Relaxed point defects in AgMnO4 (P21/c)

Each is one defect in a periodic cell, named by the atoms that it adds and removes. Nearby atoms may have rearranged, and its site needn't be the most stable one. Unless it was free, the lattice is the bulk crystal's, which may come from another functional.

Mn in place of one O atom (Ag16Mn17O63, charge +4, atomic moments summing to 4.8 μB), loosely relaxed in r2SCAN:
96
Lattice="-11.1362 0 -0.1187 -5.194 8.2693 6.9628 5.194 8.2693 -6.9628" pbc="T T T"
O -5.221 7.53 -4.793
Ag -7.114 8.697 -4.704
Mn 1.213 10.89 -4.6
Ag -1.53 9.028 -4.464
O -0.059 6.934 -4.374
O 1.962 9.474 -4.24
O -3.577 10.294 -3.869
O -7.118 4.664 -3.804
O -1.555 4.749 -3.757
O -2.446 7.397 -3.392
O 1.285 11.877 -3.344
O -7.965 7.066 -3.069
Mn -1.398 6.153 -2.983
Mn -7.18 5.707 -2.597
Ag -4.36 7.97 -2.613
Ag 1.324 8.089 -2.5
O -6.225 9.147 -2.505
O -0.45 9.311 -2.439
O -5.688 6.082 -2.135
O -5.7 14.206 -1.899
O -0.084 6.499 -1.81
O -8.358 1.816 -1.618
O -2.917 1.77 -1.477
O -8.54 9.974 -1.526
Ag -9.728 3.639 -1.359
O -2.33 5.773 -1.436
O -2.778 9.955 -1.379
O -2.358 13.088 -1.389
O -7.98 5.049 -1.332
Ag -3.997 3.84 -1.163
Mn -6.973 9.731 -1.173
Ag -9.811 12.039 -1.154
Mn -1.349 1.568 -1.115
Ag -4.188 11.91 -1.067
O -8.053 13.323 -1.141
Mn -6.904 1.546 -0.987
Mn -1.231 9.699 -1.035
O -0.67 3.024 -0.775
O -6.243 11.136 -0.762
O -6.151 2.949 -0.636
O -0.528 11.041 -0.46
O -9.746 16.038 -0.388
Mn -1.161 6.529 -0.299
O -4.201 7.871 -0.282
O -1.038 8.378 0.019
O -6.853 8.681 0.027
O -4.448 15.968 0.14
O -1.226 0.595 0.154
O -7.061 0.622 0.325
O -4.846 5.407 0.386
O -10.624 13.697 0.491
O -5.064 13.439 0.601
O -10.957 5.773 0.701
O -8.729 3.289 0.759
Ag -6.901 4.642 0.755
Mn -4.102 6.768 0.863
Mn -9.763 15.037 0.863
O -3.253 3.257 1.036
Ag -6.982 12.591 1.029
Ag -1.395 12.734 1.027
O -2.469 6.412 1.145
O -3.1 11.363 1.08
O -8.856 11.484 1.066
O -8.326 6.462 1.193
O -8.27 14.614 1.238
Mn -4.385 14.786 1.215
Ag -1.355 4.167 1.296
O -2.857 14.471 1.574
O -11.02 2.566 1.834
O -5.527 2.396 1.938
Mn -9.747 6.159 1.869
O -5.406 10.413 1.919
O -11.048 10.399 2.055
Mn -9.525 3.076 2.152
O -4.803 7.3 2.225
Ag -6.731 8.532 2.325
Mn -9.521 10.824 2.406
Mn -3.901 10.775 2.37
Ag -12.178 8.603 2.629
O -9.586 4.655 2.838
O -10.34 7.368 2.78
O -8.661 9.513 2.817
O -3.12 9.432 2.892
O -6.721 4.676 3.037
O -12.346 4.532 3.407
O -3.944 11.895 3.524
O -9.498 11.886 3.609
O -13.098 7 3.991
O -7.548 6.984 4.021
Mn -6.77 5.583 4.365
Ag -4.013 7.816 4.448
Mn -12.385 5.636 4.567
O -5.792 9.172 4.565
O -11.218 9.058 4.838
O -5.27 5.906 4.853
Ag -9.326 7.985 4.853

Mn in place of one Ag atom (Ag15Mn17O64, charge +4), loosely relaxed in r2SCAN:
96
Lattice="-11.1362 0 -0.1187 -5.194 8.2693 6.9628 5.194 8.2693 -6.9628" pbc="T T T"
O 3.755 8.733 -6.172
O -3.229 6.444 -5.455
O 0.153 10.11 -4.986
O -5.868 10.251 -4.961
O -5.511 7.639 -4.768
O 0.344 7.243 -4.599
Ag -1.47 8.565 -4.565
Mn -4.317 10.798 -4.598
Mn -6.905 8.834 -4.474
Mn 1.499 10.846 -4.52
O -3.46 9.476 -4.203
O 2.668 9.742 -4.015
O -7.062 4.785 -3.884
O -1.674 4.643 -3.75
O -7.727 7.4 -3.546
O -4.367 11.841 -3.393
O 1.173 11.847 -3.313
O -2.324 7.068 -2.893
Mn -7.088 5.972 -2.818
O -6.199 9.269 -2.675
Mn -1.614 5.644 -2.503
Ag 1.224 7.737 -2.524
Ag -4.238 8.098 -2.398
O -5.596 6.266 -2.313
O -0.529 9.224 -2.347
O -0.083 5.904 -2.086
O -8.033 5.551 -1.591
O -8.464 10.233 -1.601
O -8.438 1.91 -1.535
O -2.881 10.113 -1.534
Mn -6.964 9.831 -1.257
O -7.947 13.343 -1.275
O -2.44 13.275 -1.282
O -2.378 4.99 -1.21
Ag -9.868 12.269 -1.22
Mn -6.929 1.584 -1.062
O -2.913 1.708 -1.098
Ag -9.659 3.738 -1.123
Ag -4.177 3.737 -1.08
Mn -1.352 9.827 -1.088
Ag -4.225 12.033 -1.109
O -6.15 11.129 -0.714
Mn -1.414 1.389 -0.609
O -6.199 2.986 -0.567
O -0.629 11.232 -0.614
O -9.722 7.8 -0.42
O -0.636 2.768 -0.268
O -9.759 16.066 -0.295
O -4.258 7.827 -0.172
O -4.218 15.954 -0.173
O -6.939 8.684 -0.147
O -6.954 0.534 0.144
O -1.35 8.789 0.129
O -10.484 5.372 0.333
O -5.016 5.362 0.466
O -5.077 13.556 0.533
O -10.664 13.729 0.532
Mn -9.742 6.76 0.803
Ag -7.033 4.488 0.917
O -8.89 3.241 1.017
Ag -1.353 4.662 0.976
Mn -4.269 6.728 0.988
Ag -7.076 12.782 0.958
Mn -4.205 14.863 0.995
Mn -9.878 15.101 0.965
O -8.85 11.508 1.111
Ag -1.395 12.561 1.061
O -3.132 3.412 1.178
O -3.295 11.392 1.197
O -8.219 6.438 1.269
O -2.702 14.415 1.315
O -2.751 6.421 1.438
O -11.119 10.501 1.971
O -10.558 7.37 2.067
Ag -6.954 8.435 2.145
O -5.552 10.355 2.116
O -5.084 7.307 2.28
Ag -12.389 8.562 2.287
Mn -9.592 10.819 2.388
Mn -4.043 10.753 2.501
O -8.809 9.427 2.788
O -3.226 9.403 2.957
O -6.826 4.64 3.182
O -12.344 4.668 3.174
O -9.577 11.808 3.652
O -4.033 11.803 3.715
O -13.144 7.078 3.936
O -7.564 7.053 4.004
Mn -12.36 5.71 4.392
Mn -6.828 5.652 4.426
Ag -4.044 7.846 4.511
Ag -9.494 8.003 4.541
O -11.31 9.242 4.63
O -10.851 6.07 4.81
O -5.301 5.933 4.892
O -5.836 8.937 5.135

Mn in place of one Ag atom (Ag15Mn17O64, charge +2, atomic moments summing to 3.9 μB), loosely relaxed in r2SCAN:
96
Lattice="-11.1362 0 -0.1187 -5.194 8.2693 6.9628 5.194 8.2693 -6.9628" pbc="T T T"
O 3.785 8.782 -6.292
O -3.208 6.483 -5.443
O 0.061 10.168 -5.057
O -5.865 10.451 -5.003
O -5.517 7.593 -4.711
O 0.327 7.263 -4.634
Ag -1.535 8.552 -4.613
Mn -4.316 10.848 -4.615
Mn 1.426 10.837 -4.563
Mn -6.969 8.831 -4.526
O -3.524 9.487 -4.193
O 2.501 9.654 -4.039
O -7.132 4.677 -3.785
O -1.635 4.637 -3.737
O 1.127 11.845 -3.362
O -4.324 11.888 -3.401
O -7.827 7.203 -3.317
O -2.282 7.06 -2.874
Mn -7.133 5.832 -2.679
O -6.279 9.252 -2.678
Mn -1.57 5.641 -2.489
Ag 1.233 7.807 -2.503
Ag -4.255 8.069 -2.405
O -0.531 9.204 -2.387
O -5.63 6.152 -2.213
O -0.028 5.88 -2.066
O -2.881 10.072 -1.56
O -8.519 10.229 -1.599
O -8.47 1.957 -1.537
O -8.003 5.346 -1.395
Ag -9.781 3.882 -1.264
Mn -7.006 9.831 -1.272
O -2.41 13.263 -1.257
O -2.887 1.781 -1.193
O -2.341 5 -1.202
Ag -9.842 12.198 -1.215
O -7.949 13.377 -1.2
Mn -6.962 1.606 -1.093
Ag -4.17 3.75 -1.105
Mn -1.351 9.798 -1.111
Ag -4.209 12.002 -1.113
O -6.182 11.136 -0.763
Mn -1.389 1.464 -0.708
O -6.199 2.975 -0.595
O -0.642 11.2 -0.644
O -0.609 2.858 -0.407
O -9.74 7.778 -0.359
O -4.23 7.825 -0.169
O -4.2 15.996 -0.194
O -9.801 16.101 -0.244
O -6.961 8.698 -0.149
O -6.986 0.537 0.104
O -1.332 8.757 0.104
O -10.447 5.358 0.477
O -4.931 5.357 0.489
O -5.035 13.581 0.513
O -10.638 13.738 0.58
Ag -6.999 4.569 0.887
Mn -9.728 6.773 0.89
O -8.787 3.229 1.046
Ag -1.309 4.579 1.046
Mn -4.202 6.729 1.001
Ag -7.046 12.81 0.975
Mn -4.186 14.903 0.977
Mn -9.874 15.108 0.998
O -3.126 3.37 1.148
O -3.297 11.335 1.105
O -8.833 11.515 1.077
Ag -1.392 12.57 1.087
O -8.19 6.497 1.345
O -2.678 14.477 1.316
O -2.672 6.429 1.43
O -11.112 10.534 1.948
O -5.573 10.332 2.032
Ag -6.935 8.418 2.137
O -10.526 7.403 2.156
O -5.017 7.28 2.3
Ag -12.395 8.573 2.274
Mn -4.059 10.729 2.415
Mn -9.583 10.845 2.364
O -8.805 9.465 2.772
O -3.25 9.397 2.914
O -6.806 4.65 3.199
O -12.393 4.63 3.251
O -4.057 11.812 3.597
O -9.555 11.852 3.613
O -13.128 7.069 3.976
O -7.517 7.054 4.059
Mn -12.368 5.701 4.445
Mn -6.793 5.645 4.457
Ag -4.019 7.855 4.546
Ag -9.53 7.958 4.504
O -11.349 9.262 4.596
O -10.844 6.038 4.836
O -5.26 5.905 4.925
O -5.811 8.999 5.048

Mn in place of one Ag atom (Ag15Mn17O64, charge +3, atomic moments summing to 2.9 μB), loosely relaxed in r2SCAN:
96
Lattice="-11.1362 0 -0.1187 -5.194 8.2693 6.9628 5.194 8.2693 -6.9628" pbc="T T T"
O 3.783 8.717 -6.211
O -3.211 6.47 -5.453
O 0.131 10.132 -5.033
O -5.899 10.36 -4.978
O -5.465 7.648 -4.702
O 0.324 7.262 -4.638
Ag -1.504 8.575 -4.59
Mn -4.326 10.825 -4.606
Mn -6.906 8.84 -4.461
Mn 1.473 10.849 -4.538
O -3.49 9.491 -4.194
O 2.594 9.702 -4.002
O -7.098 4.739 -3.854
O -1.651 4.641 -3.749
O -7.798 7.312 -3.489
O -4.355 11.865 -3.398
O 1.143 11.851 -3.341
O -2.302 7.065 -2.888
Mn -7.129 5.917 -2.777
O -6.216 9.242 -2.659
Mn -1.585 5.642 -2.5
Ag 1.224 7.796 -2.519
Ag -4.245 8.058 -2.416
O -0.533 9.211 -2.378
O -5.644 6.208 -2.257
O -0.046 5.895 -2.092
O -2.881 10.09 -1.551
O -8.472 10.239 -1.594
O -8.469 1.943 -1.535
O -8.066 5.471 -1.543
O -2.426 13.252 -1.269
Ag -9.744 3.831 -1.232
O -2.347 4.987 -1.215
Mn -6.974 9.825 -1.241
Ag -9.843 12.208 -1.202
O -7.946 13.364 -1.216
Mn -6.961 1.603 -1.076
O -2.89 1.73 -1.109
Ag -4.164 3.719 -1.087
Mn -1.352 9.809 -1.105
Ag -4.221 12.014 -1.116
O -6.144 11.121 -0.717
Mn -1.393 1.405 -0.634
O -6.216 2.988 -0.583
O -0.634 11.205 -0.633
O -9.731 7.787 -0.382
O -0.614 2.797 -0.336
O -9.774 16.095 -0.265
O -4.24 7.83 -0.173
O -4.229 15.982 -0.207
O -6.951 8.689 -0.125
O -6.988 0.545 0.13
O -1.336 8.766 0.107
O -10.469 5.365 0.421
O -4.957 5.362 0.478
O -5.071 13.574 0.504
O -10.652 13.76 0.568
Ag -7.019 4.532 0.902
Mn -9.732 6.766 0.856
O -8.863 3.228 1.03
Ag -1.319 4.609 1.021
Mn -4.223 6.73 0.993
Ag -7.067 12.806 0.968
Mn -4.209 14.89 0.963
Mn -9.868 15.118 0.988
O -3.302 11.351 1.127
O -8.845 11.516 1.092
Ag -1.393 12.564 1.069
O -3.116 3.4 1.168
O -8.199 6.462 1.306
O -2.705 14.447 1.277
O -2.696 6.431 1.426
O -11.116 10.528 1.968
O -10.527 7.393 2.125
O -5.572 10.342 2.062
Ag -6.938 8.435 2.164
O -5.034 7.291 2.291
Ag -12.392 8.573 2.277
Mn -4.058 10.739 2.439
Mn -9.588 10.848 2.385
O -8.805 9.47 2.796
O -3.246 9.405 2.927
O -12.385 4.636 3.229
O -6.814 4.632 3.189
O -4.048 11.82 3.625
O -9.567 11.857 3.634
O -7.535 7.036 4.035
O -13.125 7.069 3.969
Mn -6.807 5.633 4.443
Mn -12.366 5.698 4.432
Ag -4.02 7.842 4.531
Ag -9.532 7.951 4.497
O -11.342 9.258 4.621
O -10.842 6.031 4.826
O -5.28 5.903 4.916
O -5.827 8.94 5.117

Mn in place of one Ag atom (Ag15Mn17O64, charge +1, atomic moments summing to 4.8 μB), loosely relaxed in r2SCAN:
96
Lattice="-11.1362 0 -0.1187 -5.194 8.2693 6.9628 5.194 8.2693 -6.9628" pbc="T T T"
O 3.799 8.799 -6.436
O -3.15 6.477 -5.483
O -0.06 10.249 -5.031
O -5.882 10.411 -4.993
O -5.48 7.523 -4.75
O 0.321 7.279 -4.639
Ag -1.552 8.53 -4.627
Mn -4.339 10.822 -4.606
Mn 1.367 10.809 -4.554
Mn -6.984 8.791 -4.515
O -3.531 9.47 -4.183
O 2.344 9.545 -4.082
O -7.129 4.678 -3.79
O -1.619 4.647 -3.73
O -4.352 11.858 -3.386
O -7.825 7.196 -3.305
O 1.182 11.843 -3.347
O -2.284 7.067 -2.876
Mn -7.129 5.825 -2.674
O -6.248 9.27 -2.571
Mn -1.562 5.656 -2.484
Ag 1.257 7.863 -2.495
Ag -4.27 8.054 -2.399
O -0.534 9.196 -2.376
O -5.625 6.144 -2.204
O -0.021 5.911 -2.065
O -8.482 1.975 -1.554
O -2.883 10.07 -1.555
O -8.514 10.212 -1.547
O -8.001 5.332 -1.396
O -2.883 1.806 -1.283
Ag -9.795 3.903 -1.274
O -2.339 5.013 -1.202
Mn -6.991 9.839 -1.199
Ag -9.823 12.178 -1.2
O -2.412 13.255 -1.25
O -7.939 13.374 -1.222
Mn -6.977 1.618 -1.106
Ag -4.179 3.773 -1.097
Mn -1.354 9.793 -1.104
Ag -4.212 11.999 -1.107
Mn -1.379 1.481 -0.808
O -6.197 11.167 -0.685
O -6.212 2.988 -0.615
O -0.64 11.19 -0.636
O -0.595 2.868 -0.466
O -9.752 7.773 -0.338
O -9.777 16.059 -0.281
O -4.223 7.825 -0.151
O -4.202 16.01 -0.195
O -6.956 8.712 -0.066
O -7.004 0.55 0.09
O -1.337 8.751 0.113
O -10.465 5.357 0.492
O -4.95 5.357 0.496
O -5.019 13.594 0.518
O -10.586 13.686 0.558
Ag -7.015 4.554 0.903
Mn -9.737 6.763 0.909
Ag -1.338 4.571 1.042
Mn -4.21 6.721 1.011
Ag -7.02 12.802 0.974
Mn -4.179 14.921 0.98
Mn -9.837 15.07 0.974
O -8.812 3.21 1.057
O -3.129 3.287 1.143
O -3.278 11.344 1.087
O -8.804 11.512 1.098
Ag -1.382 12.585 1.077
O -2.665 14.506 1.316
O -2.685 6.412 1.444
O -8.202 6.48 1.361
O -11.097 10.55 1.949
O -5.556 10.356 2.024
O -10.531 7.396 2.18
Ag -6.906 8.46 2.223
O -5.019 7.279 2.313
Ag -12.379 8.595 2.282
Mn -4.039 10.747 2.403
Mn -9.572 10.864 2.383
O -8.802 9.485 2.81
O -3.234 9.413 2.902
O -12.371 4.637 3.233
O -6.813 4.644 3.201
O -4.031 11.841 3.574
O -9.559 11.886 3.62
O -13.117 7.071 3.965
O -7.534 7.044 4.062
Mn -12.353 5.703 4.432
Mn -6.8 5.64 4.46
Ag -4.007 7.846 4.525
Ag -9.534 7.972 4.511
O -11.365 9.271 4.582
O -10.831 6.042 4.836
O -5.272 5.909 4.923
O -5.807 9.036 4.925
